Relaxed structures from a DFT study of an adlayer of iPr-amd on Ni(111)

They can include metastable forms and reference structures, such as a clean host or a free molecule. Learned potentials proposed many of the starting structures, and made any amorphous part.

A slab (C16H34N4Ni100, net moment 64 μB), relaxed in rev-vdW-DF2 with the first 50 atoms held:
154
Lattice="12.3637 0 0 -6.1818 10.7072 0 0 0 27.5" pbc="T T F"
Ni 0 0 6
Ni 2.473 0 6
Ni 4.946 0 6
Ni 7.418 0 6
Ni 9.891 0 6
Ni -1.236 2.141 6
Ni 1.236 2.141 6
Ni 3.709 2.141 6
Ni 6.182 2.141 6
Ni 8.655 2.141 6
Ni -2.473 4.283 6
Ni 0 4.283 6
Ni 2.473 4.283 6
Ni 4.946 4.283 6
Ni 7.418 4.283 6
Ni -3.709 6.424 6
Ni -1.236 6.424 6
Ni 1.236 6.424 6
Ni 3.709 6.424 6
Ni 6.182 6.424 6
Ni -4.946 8.566 6
Ni -2.473 8.566 6
Ni 0 8.566 6
Ni 2.473 8.566 6
Ni 4.946 8.566 6
Ni 0 1.428 8.019
Ni 2.473 1.428 8.019
Ni 4.946 1.428 8.019
Ni 7.418 1.428 8.019
Ni 9.891 1.428 8.019
Ni -1.236 3.569 8.019
Ni 1.236 3.569 8.019
Ni 3.709 3.569 8.019
Ni 6.182 3.569 8.019
Ni 8.655 3.569 8.019
Ni -2.473 5.71 8.019
Ni 0 5.71 8.019
Ni 2.473 5.71 8.019
Ni 4.946 5.71 8.019
Ni 7.418 5.71 8.019
Ni -3.709 7.852 8.019
Ni -1.236 7.852 8.019
Ni 1.236 7.852 8.019
Ni 3.709 7.852 8.019
Ni 6.182 7.852 8.019
Ni -4.946 9.993 8.019
Ni -2.473 9.993 8.019
Ni 0 9.993 8.019
Ni 2.473 9.993 8.019
Ni 4.946 9.993 8.019
Ni 1.24 0.711 10.018
Ni 8.646 0.72 10.022
Ni 11.123 0.714 10.025
Ni 0.001 2.856 10.022
Ni 9.885 2.857 10.02
Ni -1.24 4.996 10.018
Ni 1.238 4.991 10.022
Ni 3.714 4.99 10.024
Ni -2.478 7.134 10.024
Ni -0.001 7.135 10.017
Ni 2.475 7.136 10.029
Ni 7.403 7.124 10.048
Ni -3.708 9.282 10.015
Ni -1.237 9.297 10.039
Ni 1.235 9.282 10.018
Ni 3.706 9.279 10.021
Ni 6.181 9.277 10.015
Ni 3.722 0.716 10.072
Ni 6.166 0.71 10.059
Ni 2.493 2.838 10.055
Ni 4.928 2.846 10.064
Ni 7.404 2.878 10.065
Ni 6.186 4.999 10.082
Ni 8.632 4.987 10.053
Ni 4.96 7.123 10.052
Ni 9.884 0.006 12.029
Ni 12.346 0.006 12.015
Ni 1.198 2.133 11.995
Ni 6.186 2.141 12.02
Ni 8.664 2.131 12.01
Ni 11.121 2.14 12.022
Ni -2.454 4.287 12.002
Ni -0.008 4.284 12.02
Ni 2.451 4.292 12.006
Ni 4.92 4.28 12.021
Ni -3.688 6.438 12.015
Ni -1.232 6.418 12.016
Ni 1.23 6.417 12.029
Ni 3.68 6.421 12.015
Ni 0.014 8.536 11.985
Ni -4.944 8.583 11.994
Ni -2.491 8.551 11.994
Ni 2.469 8.564 12.02
Ni 4.92 8.592 11.991
Ni -3.745 10.695 12.01
Ni 1.256 10.705 12.012
Ni 3.704 2.113 12.219
Ni 7.417 4.307 12.222
Ni 6.169 6.451 12.19
Ni -1.224 10.679 12.183
H 5.23 8.255 13.89
H -0.393 8.792 13.865
H 8.417 2.708 13.999
H 2.342 3.461 13.959
N 3.55 1.819 14.122
N 7.444 4.502 14.141
N 6.28 6.506 14.108
N -1.388 10.57 14.095
H -2.261 4.38 14.607
H -4.906 8.911 14.578
C -0.758 9.391 14.739
C 4.093 0.78 14.775
C 2.742 2.858 14.809
C 8.174 3.411 14.833
C 6.887 5.53 14.797
C 5.672 7.696 14.754
H -2.61 8.258 14.823
H 0.97 1.602 14.905
H 1.209 10.282 14.876
H 4.377 4.259 14.957
H 3.735 6.795 15.086
H 6.391 2.27 15.291
C 6.678 8.698 15.33
C 9.546 3.821 15.379
C -1.711 8.416 15.441
C 1.476 2.364 15.522
H -1.205 7.442 15.538
H 6.158 9.646 15.545
C 0.527 9.694 15.512
H 10.127 2.916 15.619
H 0.783 3.213 15.633
C 3.582 3.857 15.604
C 4.452 7.423 15.636
C 7.333 2.557 15.784
H 1.03 8.745 15.756
H 2.943 4.696 15.923
H 3.956 8.382 15.855
H 7.89 1.636 16.01
C 3.879 0.613 16.263
H 9.502 4.445 16.284
C 6.893 5.564 16.311
H 7.176 8.367 16.254
H 2.973 0.015 16.444
H -2.021 8.737 16.444
H 1.658 1.947 16.521
H 4.05 3.43 16.504
H 0.365 10.244 16.45
H 4.688 6.936 16.592
H 4.721 0.1 16.731
H 7.099 3.047 16.738
H 6.019 5.017 16.696
H 7.789 5.099 16.723
H 6.839 6.585 16.692
H 3.751 1.574 16.765

A slab (C16H34N4Ni100, net moment 64.1 μB), relaxed in rev-vdW-DF2 with the first 50 atoms held:
154
Lattice="12.3637 0 0 -6.1818 10.7072 0 0 0 27.5" pbc="T T F"
Ni 0 0 6
Ni 2.473 0 6
Ni 4.946 0 6
Ni 7.418 0 6
Ni 9.891 0 6
Ni -1.236 2.141 6
Ni 1.236 2.141 6
Ni 3.709 2.141 6
Ni 6.182 2.141 6
Ni 8.655 2.141 6
Ni -2.473 4.283 6
Ni 0 4.283 6
Ni 2.473 4.283 6
Ni 4.946 4.283 6
Ni 7.418 4.283 6
Ni -3.709 6.424 6
Ni -1.236 6.424 6
Ni 1.236 6.424 6
Ni 3.709 6.424 6
Ni 6.182 6.424 6
Ni -4.946 8.566 6
Ni -2.473 8.566 6
Ni 0 8.566 6
Ni 2.473 8.566 6
Ni 4.946 8.566 6
Ni 0 1.428 8.019
Ni 2.473 1.428 8.019
Ni 4.946 1.428 8.019
Ni 7.418 1.428 8.019
Ni 9.891 1.428 8.019
Ni -1.236 3.569 8.019
Ni 1.236 3.569 8.019
Ni 3.709 3.569 8.019
Ni 6.182 3.569 8.019
Ni 8.655 3.569 8.019
Ni -2.473 5.71 8.019
Ni 0 5.71 8.019
Ni 2.473 5.71 8.019
Ni 4.946 5.71 8.019
Ni 7.418 5.71 8.019
Ni -3.709 7.852 8.019
Ni -1.236 7.852 8.019
Ni 1.236 7.852 8.019
Ni 3.709 7.852 8.019
Ni 6.182 7.852 8.019
Ni -4.946 9.993 8.019
Ni -2.473 9.993 8.019
Ni 0 9.993 8.019
Ni 2.473 9.993 8.019
Ni 4.946 9.993 8.019
Ni 1.239 0.722 9.998
Ni 3.719 0.712 10.019
Ni 6.194 0.708 10.022
Ni 11.113 0.724 10.044
Ni 7.433 2.844 10.037
Ni 2.47 2.855 10.008
Ni 4.946 2.856 10.015
Ni 1.232 5.009 10.049
Ni 3.706 5 10.01
Ni 6.182 4.996 10.018
Ni 8.665 4.987 10.014
Ni -2.454 7.125 10.03
Ni 2.465 7.141 10.046
Ni 4.946 7.145 10.014
Ni 7.425 7.133 10.015
Ni -3.713 9.281 10.005
Ni -1.22 9.272 10.034
Ni 6.176 9.277 10.002
Ni 8.663 0.713 10.081
Ni 9.886 2.844 10.078
Ni -0.029 2.853 10.063
Ni -1.234 5.019 10.073
Ni 0.008 7.135 10.09
Ni 1.216 9.264 10.078
Ni 3.701 9.309 10.076
Ni -2.527 8.595 11.947
Ni -6.125 10.677 11.941
Ni 2.483 0.013 11.999
Ni 4.943 0.013 12.013
Ni 1.259 2.149 11.996
Ni 3.705 2.138 12.023
Ni 6.139 2.147 11.991
Ni 2.492 4.248 11.984
Ni -2.475 4.306 12.027
Ni -0.001 4.263 12.033
Ni 4.948 4.283 12.008
Ni 7.405 4.314 11.989
Ni 3.754 6.421 11.988
Ni 6.188 6.429 12.024
Ni 8.639 6.413 11.992
Ni 2.49 8.59 12.036
Ni 4.954 8.551 12.016
Ni 7.411 8.551 12
Ni 1.216 10.685 12.035
Ni 8.588 2.153 12.148
Ni 1.3 6.4 12.149
Ni 9.947 0.014 12.209
Ni -1.224 2.129 12.171
Ni -1.219 6.432 12.185
Ni -0.042 8.555 12.201
H 0.172 0.184 13.747
H -2.666 8.297 13.736
N 10.674 1.104 13.89
H 3.301 5.961 13.947
N -0.758 7.486 13.9
H 6.568 2.459 13.986
N 8.571 2.051 14.062
N 1.335 6.516 14.065
C 11.867 0.524 14.584
H 2.139 3.974 14.618
H 7.598 4.563 14.588
C -1.986 8.002 14.583
H 4.927 9.216 14.645
C 9.684 1.675 14.659
H -2.838 6.012 14.672
C 0.291 7.04 14.674
H -1.275 10.034 14.745
C 7.337 2.423 14.795
H 0.385 2.495 14.85
C 2.566 6.09 14.777
H 6.929 0.347 15.242
H 1.447 1.142 15.282
C 0.409 1.508 15.337
C -2.827 6.927 15.285
H 3.051 8.146 15.289
C 5.394 9.936 15.335
C 7.332 3.837 15.375
C 2.445 4.697 15.392
H -3.866 7.286 15.369
C -1.831 9.309 15.358
H -2.834 9.73 15.537
C 6.833 1.325 15.738
H 6.314 4.083 15.719
H 4.295 6.955 15.718
C 3.209 7.136 15.694
H 6.342 9.499 15.687
H 3.427 4.38 15.778
H 5.765 1.496 15.944
C 9.927 1.983 16.116
H 10.618 2.839 16.172
H 8.023 3.973 16.22
H 1.718 4.648 16.218
C 0.272 7.193 16.175
H 4.733 10.061 16.206
H -2.486 6.667 16.298
H -1.332 9.204 16.331
H 0.153 1.622 16.399
H 0.728 8.154 16.46
H 9.01 2.268 16.627
H -0.739 7.171 16.579
H 10.382 1.151 16.662
H 7.356 1.28 16.703
H 0.843 6.394 16.654
H 2.845 7.105 16.73

A slab (C24H51N6Ni100, net moment 62.7 μB), relaxed in rev-vdW-DF2 with the first 50 atoms held:
181
Lattice="12.3637 0 0 -6.1818 10.7072 0 0 0 27.5" pbc="T T F"
Ni 0 0 6
Ni 2.473 0 6
Ni 4.946 0 6
Ni 7.418 0 6
Ni 9.891 0 6
Ni -1.236 2.141 6
Ni 1.236 2.141 6
Ni 3.709 2.141 6
Ni 6.182 2.141 6
Ni 8.655 2.141 6
Ni -2.473 4.283 6
Ni 0 4.283 6
Ni 2.473 4.283 6
Ni 4.946 4.283 6
Ni 7.418 4.283 6
Ni -3.709 6.424 6
Ni -1.236 6.424 6
Ni 1.236 6.424 6
Ni 3.709 6.424 6
Ni 6.182 6.424 6
Ni -4.946 8.566 6
Ni -2.473 8.566 6
Ni 0 8.566 6
Ni 2.473 8.566 6
Ni 4.946 8.566 6
Ni 0 1.428 8.019
Ni 2.473 1.428 8.019
Ni 4.946 1.428 8.019
Ni 7.418 1.428 8.019
Ni 9.891 1.428 8.019
Ni -1.236 3.569 8.019
Ni 1.236 3.569 8.019
Ni 3.709 3.569 8.019
Ni 6.182 3.569 8.019
Ni 8.655 3.569 8.019
Ni -2.473 5.71 8.019
Ni 0 5.71 8.019
Ni 2.473 5.71 8.019
Ni 4.946 5.71 8.019
Ni 7.418 5.71 8.019
Ni -3.709 7.852 8.019
Ni -1.236 7.852 8.019
Ni 1.236 7.852 8.019
Ni 3.709 7.852 8.019
Ni 6.182 7.852 8.019
Ni -4.946 9.993 8.019
Ni -2.473 9.993 8.019
Ni 0 9.993 8.019
Ni 2.473 9.993 8.019
Ni 4.946 9.993 8.019
Ni 1.243 0.708 10.048
Ni 6.167 0.718 10.022
Ni 8.638 0.708 10.024
Ni 11.132 0.702 10.043
Ni -0.001 2.837 10.027
Ni 2.458 2.833 10.031
Ni 9.926 2.828 10.023
Ni 4.931 2.86 10.002
Ni 7.431 2.88 10.031
Ni -1.23 5.004 9.977
Ni 1.244 5.002 9.984
Ni 3.71 5.003 9.998
Ni 8.652 4.999 10.023
Ni 4.966 7.127 10.047
Ni -0.014 7.164 10.026
Ni 2.47 7.17 10.025
Ni 6.176 9.272 10.016
Ni 3.707 0.678 10.105
Ni 6.196 5.006 10.076
Ni -2.513 7.13 10.054
Ni 7.407 7.12 10.08
Ni -3.715 9.298 10.056
Ni -1.23 9.273 10.083
Ni 1.217 9.291 10.064
Ni 3.681 9.269 10.05
Ni -2.401 4.256 11.918
Ni 0.014 4.33 11.95
Ni 1.23 6.385 11.947
Ni 9.876 0.016 11.998
Ni 3.708 2.167 11.997
Ni 6.169 2.24 11.958
Ni 8.707 2.157 11.972
Ni 2.478 4.304 11.973
Ni 4.913 4.296 11.996
Ni -1.254 6.41 11.979
Ni 3.669 6.439 11.97
Ni -2.503 8.541 12.007
Ni 7.403 8.538 11.999
Ni 4.893 8.567 11.994
Ni 7.423 0.137 12.055
Ni 1.227 2.205 12.075
Ni 7.473 4.28 12.123
Ni 6.166 10.64 12.064
Ni 2.458 0.022 12.235
Ni 4.981 0.019 12.16
Ni -1.178 2.12 12.187
Ni 8.646 6.374 12.18
Ni -0.039 8.474 12.21
Ni 2.427 8.645 12.167
Ni 6.097 6.451 12.254
N 0.122 10.675 13.64
N 0.091 1.874 13.675
H -2.173 4.593 13.701
N 8.195 5.176 13.824
N 1.241 8.558 13.774
N 1.632 0.084 13.98
C 0.308 0.481 13.982
H -4.066 7.984 14.021
H 6.638 1.933 14.101
C 0.174 9.35 14.111
H 2.211 3.667 14.18
H 3.658 5.097 14.213
N 6.148 6.176 14.195
H 2.482 6.997 14.165
H -0.004 6.228 14.348
H 4.135 1.324 14.427
H 8.36 2.68 14.404
H 10.095 2.542 14.548
H -0.175 3.761 14.489
C 9.383 4.577 14.489
H 4.5 7.319 14.542
H 5.329 9.442 14.508
C 7.108 5.394 14.636
H 10.642 0.267 14.655
C 6.274 1.055 14.679
C 1.698 7.514 14.742
H -2.889 9.946 14.708
C 0.316 2.829 14.823
C 5.432 10.49 14.827
C 9.232 3.117 14.905
H -1.431 8.173 14.92
C 1.801 3.094 15.026
C -4.371 8.466 14.972
C -3.942 9.916 15.002
H 2.343 2.144 15.062
H -2.129 6.451 15.094
C 5.023 6.519 15.094
H 6.913 8.371 15.068
C 4.898 1.455 15.212
C 4.051 5.352 15.213
C 0.705 6.435 15.168
C -0.748 8.967 15.245
H 8.243 0.493 15.433
H 1.251 5.506 15.359
H 4.905 2.521 15.48
H -1.345 9.825 15.541
H 4.52 4.448 15.615
C -2.379 5.489 15.556
H 3.14 8.907 15.584
H 6.763 3.573 15.657
C 7.252 0.773 15.817
H -3.897 7.905 15.794
C 6.979 4.614 15.93
H -1.459 5.037 15.946
H 3.212 5.604 15.87
C 2.36 8.213 15.93
H 5.652 10.508 15.906
H 9.135 2.98 15.991
H 1.982 3.639 15.967
H 4.606 0.9 16.115
H 0.145 6.687 16.076
H -0.214 8.616 16.133
H 11.095 2.017 16.169
C -0.255 2.42 16.195
H -3.04 5.69 16.41
C -4.034 10.435 16.447
H 2.363 0.798 16.533
H 7.358 1.663 16.453
H 7.886 4.604 16.535
C 5.422 7.099 16.486
H 1.642 8.785 16.53
H 0.699 10.675 16.466
H 6.166 4.961 16.56
H 2.813 7.472 16.599
H 5.144 8.158 16.564
H 0.397 1.69 16.69
H 6.496 7.035 16.687
H -0.267 3.318 16.833
H -5.014 10.232 16.902
H -3.288 9.891 17.05
H 4.9 6.567 17.297

A slab (C24H51N6Ni100, net moment 63 μB), relaxed in rev-vdW-DF2 with the first 50 atoms held:
181
Lattice="12.3637 0 0 -6.1818 10.7072 0 0 0 27.5" pbc="T T F"
Ni 0 0 6
Ni 2.473 0 6
Ni 4.946 0 6
Ni 7.418 0 6
Ni 9.891 0 6
Ni -1.236 2.141 6
Ni 1.236 2.141 6
Ni 3.709 2.141 6
Ni 6.182 2.141 6
Ni 8.655 2.141 6
Ni -2.473 4.283 6
Ni 0 4.283 6
Ni 2.473 4.283 6
Ni 4.946 4.283 6
Ni 7.418 4.283 6
Ni -3.709 6.424 6
Ni -1.236 6.424 6
Ni 1.236 6.424 6
Ni 3.709 6.424 6
Ni 6.182 6.424 6
Ni -4.946 8.566 6
Ni -2.473 8.566 6
Ni 0 8.566 6
Ni 2.473 8.566 6
Ni 4.946 8.566 6
Ni 0 1.428 8.019
Ni 2.473 1.428 8.019
Ni 4.946 1.428 8.019
Ni 7.418 1.428 8.019
Ni 9.891 1.428 8.019
Ni -1.236 3.569 8.019
Ni 1.236 3.569 8.019
Ni 3.709 3.569 8.019
Ni 6.182 3.569 8.019
Ni 8.655 3.569 8.019
Ni -2.473 5.71 8.019
Ni 0 5.71 8.019
Ni 2.473 5.71 8.019
Ni 4.946 5.71 8.019
Ni 7.418 5.71 8.019
Ni -3.709 7.852 8.019
Ni -1.236 7.852 8.019
Ni 1.236 7.852 8.019
Ni 3.709 7.852 8.019
Ni 6.182 7.852 8.019
Ni -4.946 9.993 8.019
Ni -2.473 9.993 8.019
Ni 0 9.993 8.019
Ni 2.473 9.993 8.019
Ni 4.946 9.993 8.019
Ni 6.159 0.711 10.041
Ni 8.638 0.712 10.002
Ni 11.126 0.712 9.997
Ni 0.028 2.839 10.046
Ni 2.449 2.832 10.049
Ni 4.939 2.855 10.013
Ni 7.415 2.886 10.039
Ni 9.894 2.858 9.992
Ni -1.224 5.003 10.008
Ni 1.239 5.004 10.005
Ni 3.714 4.987 10.008
Ni 8.644 5.003 10.031
Ni -2.483 7.136 10.016
Ni 2.475 7.139 10.006
Ni 1.214 9.277 10.044
Ni 3.711 9.274 10.004
Ni 6.186 9.28 10.035
Ni 1.25 0.709 10.051
Ni 3.697 0.683 10.076
Ni 6.204 5.009 10.092
Ni 4.97 7.118 10.05
Ni -0.004 7.177 10.061
Ni 7.387 7.155 10.132
Ni -3.727 9.268 10.053
Ni -1.233 9.292 10.076
Ni 7.44 0.013 12.002
Ni 12.293 0.03 12.024
Ni 8.671 2.116 11.966
Ni 3.682 2.158 11.982
Ni 6.205 2.167 11.978
Ni 11.105 2.152 11.963
Ni -2.422 4.283 11.965
Ni 0.02 4.289 11.991
Ni 2.465 4.284 11.989
Ni 4.928 4.281 12.001
Ni -3.689 6.42 12.013
Ni -1.216 6.413 12.005
Ni 1.242 6.427 11.998
Ni 3.679 6.417 11.981
Ni -2.447 8.523 11.987
Ni 4.915 8.547 11.982
Ni 2.481 8.565 11.982
Ni 3.684 10.704 11.977
Ni -3.708 10.635 12.128
Ni 4.945 0.045 12.172
Ni 7.498 4.277 12.196
Ni 7.372 8.595 12.214
Ni 1.219 2.093 12.27
Ni 6.164 6.385 12.314
Ni 0.007 8.6 12.258
N -4.664 9.838 13.712
H 9.698 3.633 13.841
H 3.925 1.921 13.859
C 0.465 0.095 13.979
H 0.509 4.346 14.046
H -2.643 7.836 13.992
N 5.018 0.195 14.094
N 0.872 1.414 14.092
H 6.485 2.306 14.096
N 7.85 4.495 14.1
N 6.041 5.93 14.226
H 4.463 7.211 14.249
H 1.274 7.288 14.172
N 0.074 8.946 14.173
H 5.145 9.305 14.25
H 3.536 4.916 14.316
H -0.902 2.473 14.545
H 10.74 0.249 14.562
H 3.027 8.601 14.632
C 4.563 1.483 14.673
H 8.446 1.775 14.653
C 9.045 3.874 14.722
H -4.19 7.318 14.726
C 5.415 10.276 14.69
H 5.334 3.469 14.779
H 1.91 3.57 14.82
C 6.954 5.16 14.838
C -3.343 8.011 14.837
C -0.451 10.011 14.794
H -2.921 10.079 14.826
C 5.707 2.445 14.868
C 0.828 3.722 14.907
H -2.228 5.705 14.906
C 0.955 8.034 14.93
C -3.811 9.45 14.908
C 0.123 2.365 14.956
C 4.884 6.489 14.973
C 3.777 5.472 15.24
C 8.859 2.497 15.378
C 2.243 8.744 15.391
C -2.473 4.843 15.54
H -0.564 6.624 15.521
H 2.119 9.83 15.491
H 2.606 1.26 15.571
H 2.865 5.993 15.562
H 9.843 2.122 15.688
H 0.63 4.309 15.815
H -1.531 4.357 15.82
H -2.784 7.763 15.754
H 5.578 10.109 15.764
C 3.615 1.541 15.878
H 6.183 2.333 15.852
H 4.043 4.753 16.031
C 0.241 7.195 15.997
H 3.57 2.593 16.2
H 6.257 7.61 16.225
H 8.222 2.496 16.273
C 6.957 5.015 16.348
C 5.219 7.276 16.251
H 4.586 8.165 16.326
C -4.395 9.688 16.303
C -0.309 10.196 16.294
H 0.953 6.474 16.429
H 2.596 8.345 16.352
H -4.785 10.695 16.45
C 0.019 1.993 16.45
H -2.945 5.205 16.462
H 6.001 0.544 16.55
H -5.176 8.972 16.573
H 3.92 0.948 16.746
H -0.478 1.041 16.657
H 7.558 4.164 16.665
H 5.941 4.857 16.723
H 0.534 9.651 16.714
H 7.358 5.913 16.837
H -0.188 7.77 16.826
H -1.22 9.836 16.799
H 1.012 1.99 16.922
H -0.569 2.777 16.952
H -3.574 9.554 17.026
H 5.068 6.688 17.167

A slab (C24H51N6Ni100, net moment 63 μB), relaxed in rev-vdW-DF2 with the first 50 atoms held:
181
Lattice="12.3637 0 0 -6.1818 10.7072 0 0 0 27.5" pbc="T T F"
Ni 0 0 6
Ni 2.473 0 6
Ni 4.946 0 6
Ni 7.418 0 6
Ni 9.891 0 6
Ni -1.236 2.141 6
Ni 1.236 2.141 6
Ni 3.709 2.141 6
Ni 6.182 2.141 6
Ni 8.655 2.141 6
Ni -2.473 4.283 6
Ni 0 4.283 6
Ni 2.473 4.283 6
Ni 4.946 4.283 6
Ni 7.418 4.283 6
Ni -3.709 6.424 6
Ni -1.236 6.424 6
Ni 1.236 6.424 6
Ni 3.709 6.424 6
Ni 6.182 6.424 6
Ni -4.946 8.566 6
Ni -2.473 8.566 6
Ni 0 8.566 6
Ni 2.473 8.566 6
Ni 4.946 8.566 6
Ni 0 1.428 8.019
Ni 2.473 1.428 8.019
Ni 4.946 1.428 8.019
Ni 7.418 1.428 8.019
Ni 9.891 1.428 8.019
Ni -1.236 3.569 8.019
Ni 1.236 3.569 8.019
Ni 3.709 3.569 8.019
Ni 6.182 3.569 8.019
Ni 8.655 3.569 8.019
Ni -2.473 5.71 8.019
Ni 0 5.71 8.019
Ni 2.473 5.71 8.019
Ni 4.946 5.71 8.019
Ni 7.418 5.71 8.019
Ni -3.709 7.852 8.019
Ni -1.236 7.852 8.019
Ni 1.236 7.852 8.019
Ni 3.709 7.852 8.019
Ni 6.182 7.852 8.019
Ni -4.946 9.993 8.019
Ni -2.473 9.993 8.019
Ni 0 9.993 8.019
Ni 2.473 9.993 8.019
Ni 4.946 9.993 8.019
Ni 8.638 0.709 10.019
Ni 11.138 0.709 10.034
Ni -0.002 2.844 10.038
Ni 2.459 2.833 10.046
Ni 4.936 2.85 10.016
Ni 9.919 2.829 10.036
Ni 7.424 2.876 10.047
Ni -1.233 5.009 9.993
Ni 1.24 4.999 9.995
Ni 3.712 4.99 10
Ni 8.651 4.997 10.028
Ni 2.47 7.147 9.993
Ni 4.963 7.127 10.023
Ni -0.014 7.165 10.036
Ni 1.21 9.282 10.038
Ni 3.707 9.282 9.998
Ni 6.19 9.278 10.004
Ni 1.25 0.718 10.055
Ni 3.711 0.679 10.13
Ni 6.16 0.712 10.053
Ni 6.193 5.002 10.063
Ni -2.511 7.134 10.063
Ni 7.41 7.121 10.067
Ni -3.708 9.304 10.056
Ni -1.233 9.288 10.088
Ni -2.409 4.26 11.936
Ni 7.43 0.019 12.031
Ni 8.676 2.122 11.992
Ni 3.697 2.175 12.018
Ni 6.189 2.186 11.997
Ni 0.01 4.348 11.969
Ni 2.474 4.31 11.99
Ni 4.921 4.279 11.995
Ni -1.241 6.435 11.999
Ni 1.246 6.419 11.972
Ni 3.67 6.432 11.957
Ni 7.41 8.548 11.983
Ni -2.489 8.561 12.009
Ni 2.486 8.579 11.976
Ni 4.911 8.574 11.964
Ni 6.175 10.645 12.047
Ni 3.687 10.696 11.992
Ni 1.215 2.225 12.114
Ni 7.452 4.28 12.122
Ni -1.2 2.103 12.167
Ni 8.638 6.373 12.171
Ni 6.094 6.459 12.171
Ni 0.033 8.543 12.171
Ni 2.443 0.029 12.269
Ni 4.978 0.046 12.264
N 0.029 1.842 13.669
H -2.311 4.598 13.796
N 8.08 5.219 13.842
N 1.657 0.126 14.028
C 0.314 0.459 13.982
H 1.548 7.08 13.993
N 5.516 0.017 14.132
N 6.045 6.276 14.097
N 0.129 8.545 14.076
H 6.082 1.981 14.183
H -3.237 8.138 14.171
H 1.938 3.733 14.333
H 4.395 7.448 14.288
H 9.713 2.443 14.361
H 7.988 2.769 14.446
H 10.628 0.004 14.451
H -0.519 3.679 14.454
C 9.211 4.554 14.542
H 7.381 8.191 14.46
H 5.542 9.316 14.511
H 3.674 1.91 14.581
H 4.212 4.629 14.563
C 6.987 5.521 14.617
H 2.904 5.782 14.64
C 0.038 2.805 14.835
C 1.016 7.62 14.812
H 2.72 8.957 14.843
C -0.406 9.559 14.753
C 5.452 10.382 14.756
C 5.679 1.258 14.934
C 8.959 3.077 14.854
C 4.882 6.683 14.919
C -4.012 8.49 14.878
H -0.209 5.872 14.963
H -2.859 10.264 14.991
C 3.869 5.531 15.092
C -3.918 9.998 15.088
C 1.45 3.237 15.187
C 4.384 1.87 15.421
H -2.356 6.371 15.394
H 2.037 2.358 15.456
C 0.369 6.519 15.636
C 2.103 8.39 15.562
H 7.672 0.741 15.668
C -2.603 5.355 15.721
H 4.556 2.895 15.778
H -3.867 7.948 15.827
H 5.53 10.492 15.847
H 8.983 2.862 15.932
C 6.731 1.168 16.046
H 10.797 1.804 16.003
C 6.821 4.961 16.013
C -0.611 2.31 16.138
H 1.438 3.919 16.05
H -1.684 4.88 16.079
H 1.162 5.912 16.093
H 2.735 7.681 16.103
H 3.931 1.306 16.249
H 7.439 4.082 16.176
H 5.778 4.675 16.176
H 3.692 5.276 16.151
H -1.598 8.506 16.152
C -0.874 9.332 16.184
C 5.251 7.37 16.26
H 6.283 7.735 16.257
H 1.711 9.101 16.3
H 6.933 2.179 16.416
H -0.28 6.874 16.443
H 4.607 8.241 16.429
C -4.323 10.349 16.529
H 9.078 5.412 16.576
H -1.393 10.204 16.583
H 1.838 0.724 16.705
H 0.064 1.638 16.681
H -0.778 3.181 16.791
H 7.081 5.7 16.782
H -5.29 9.924 16.825
H 6.405 0.587 16.915
H -0.084 9.045 16.887
H 5.124 6.7 17.122
H -3.569 9.916 17.207
